Relaxed crystal structures

Rb3TbI6 (C2), relaxed in r2SCAN+rVV10:
{"group": "C2", "cell": {"a": 8.869, "b": 14.83, "c": 8.4, "beta": 111.36}, "sites": [["Rb", "2a", 0, 0, 0], ["Rb", "2a", 0, 0.3237, 0], ["Rb", "2b", 0, 0.8485, 0.5], ["Tb", "2a", 0, 0.6597, 0], ["I", "4c", 0.1956, 0.6594, 0.7672], ["I", "4c", 0.223, 0.8039, 0.2259], ["I", "4c", 0.2232, 0.5169, 0.2309]]}

Rb2LiInI6 (Fm-3m), relaxed in r2SCAN+rVV10:
{"group": "Fm-3m", "cell": {"a": 11.672}, "sites": [["Rb", "8c", 0.25, 0.25, 0.25], ["Li", "4b", 0.5, 0.5, 0.5], ["In", "4a", 0, 0, 0], ["I", "24e", 0.2488, 0, 0]]}

RbIn4I5 (P4/mmm), relaxed in r2SCAN+rVV10:
{"group": "P4/mmm", "cell": {"a": 4.215, "c": 20.993}, "sites": [["Rb", "1a", 0, 0, 0], ["In", "2g", 0, 0, 0.2051], ["In", "2g", 0, 0, 0.4016], ["I", "2h", 0.5, 0.5, 0.1057], ["I", "2h", 0.5, 0.5, 0.3032], ["I", "1d", 0.5, 0.5, 0.5]]}

Rb2LiInI6 (R-3), relaxed in r2SCAN+rVV10:
{"group": "R-3", "cell": {"a": 8.327, "c": 19.562}, "sites": [["Rb", "6c", 0, 0, 0.2466], ["Li", "3a", 0, 0, 0], ["In", "3b", 0, 0, 0.5], ["I", "18f", 0.0074, 0.4396, 0.2514]]}

Rb2LiInI6 (I4), relaxed in r2SCAN+rVV10:
{"group": "I4", "cell": {"a": 7.899, "c": 12.538}, "sites": [["Rb", "4b", 0, 0.5, 0], ["Li", "2a", 0, 0, 0.208], ["In", "2a", 0, 0, 0.7386], ["I", "2a", 0, 0, 0.5087], ["I", "2a", 0, 0, 0.9847], ["I", "8c", 0.1856, 0.3098, 0.2514]]}

Rb2CuInI6 (I4), relaxed in r2SCAN+rVV10:
{"group": "I4", "cell": {"a": 7.748, "c": 12.663}, "sites": [["Rb", "4b", 0, 0.5, 0], ["Cu", "2a", 0, 0, 0.1984], ["In", "2a", 0, 0, 0.7345], ["I", "2a", 0, 0, 0.5077], ["I", "2a", 0, 0, 0.9894], ["I", "8c", 0.1813, 0.298, 0.2508]]}

Rb2CuInI6 (P1), relaxed in r2SCAN+rVV10:
{"group": "P1", "cell": {"a": 7.671, "b": 8.045, "c": 8.195, "alpha": 63.53, "beta": 113.35, "gamma": 83.07}, "sites": [["Rb", "1a", 0, 0, 0], ["Rb", "1a", 0.4747, 0.5156, 0.9472], ["Cu", "1a", 0.6286, 0.7465, 0.34], ["In", "1a", 0.2057, 0.2703, 0.4395], ["I", "1a", -0.0014, 0.5088, -0.0094], ["I", "1a", 0.4692, 0.0172, 0.9399], ["I", "1a", 0.4634, 0.9277, 0.4731], ["I", "1a", 0.0104, 0.5866, 0.4752], ["I", "1a", 0.5354, 0.4296, 0.4885], ["I", "1a", 0.932, 0.0736, 0.4687]]}

Rb2AuInI6 (C2/m), relaxed in r2SCAN+rVV10:
{"group": "C2/m", "cell": {"a": 10.844, "b": 12.531, "c": 7.848, "beta": 129.96}, "sites": [["Rb", "4g", 0, 0.2488, 0], ["Au", "2c", 0, 0, 0.5], ["In", "2d", 0, 0.5, 0.5], ["I", "4h", 0, 0.2681, 0.5], ["I", "4i", 0.1574, 0, 0.3515], ["I", "4i", 0.3229, 0, 0.0299]]}

Rb2CuGaI6 (P1), relaxed in r2SCAN+rVV10:
{"group": "P1", "cell": {"a": 7.235, "b": 8.194, "c": 10.469, "alpha": 50.97, "beta": 114.18, "gamma": 90.26}, "sites": [["Rb", "1a", 0, 0, 0], ["Rb", "1a", 0.4346, 0.4871, 0.9365], ["Cu", "1a", 0.7097, 0.5212, 0.3546], ["Ga", "1a", 0.1732, 0.2589, 0.3429], ["I", "1a", -0.0468, 0.5682, 0.9696], ["I", "1a", 0.5011, -0.1131, 1.0011], ["I", "1a", 0.4009, 0.927, 0.4326], ["I", "1a", -0.0373, 0.5445, 0.5934], ["I", "1a", 0.4224, 0.4059, 0.4727], ["I", "1a", 0.8986, 0.1542, 0.4532]]}

Rb2CuInI6 (R3), relaxed in r2SCAN+rVV10:
{"group": "R3", "cell": {"a": 8.231, "c": 20.289}, "sites": [["Rb", "3a", 0, 0, 0.2466], ["Rb", "3a", 0, 0, 0.7447], ["Cu", "3a", 0, 0, 0.9239], ["In", "3a", 0, 0, 0.4924], ["I", "9b", 0.0136, 0.4485, 0.2592], ["I", "9b", 1.0045, 0.5585, 0.7569]]}

Rb2AuInI6 (P1), relaxed in r2SCAN+rVV10:
{"group": "P1", "cell": {"a": 7.767, "b": 8.29, "c": 9.94, "alpha": 56.28, "beta": 122.43, "gamma": 99.11}, "sites": [["Rb", "1a", 0, 0, 0], ["Rb", "1a", 0.5345, 0.4665, 1.1634], ["Au", "1a", 0.8765, 0.7057, 0.4224], ["In", "1a", 0.209, 0.2266, 0.433], ["I", "1a", 0.9273, 0.5092, 1.0431], ["I", "1a", 0.5761, 0.9602, 1.0797], ["I", "1a", 0.4007, 0.9573, 0.4512], ["I", "1a", 1.177, 0.4421, 0.7587], ["I", "1a", 0.5146, 0.4202, 0.55], ["I", "1a", 0.9844, 0.0375, 0.5934]]}

Rb2AuInI6 (Cm), relaxed in r2SCAN+rVV10:
{"group": "Cm", "cell": {"a": 11.527, "b": 11.94, "c": 8.169, "beta": 131.57}, "sites": [["Rb", "4b", 0.5, 0.2455, 0.5], ["Au", "2a", 0.5548, 0, -0.1765], ["In", "2a", -0.0415, 0, -0.1043], ["I", "2a", 0.1888, 0, -0.1316], ["I", "2a", 0.8452, 0, 0.1558], ["I", "4b", 0.9796, 0.2359, 0.9636], ["I", "2a", 0.6754, 0, 0.4598], ["I", "2a", 0.2709, 0, 0.4693]]}
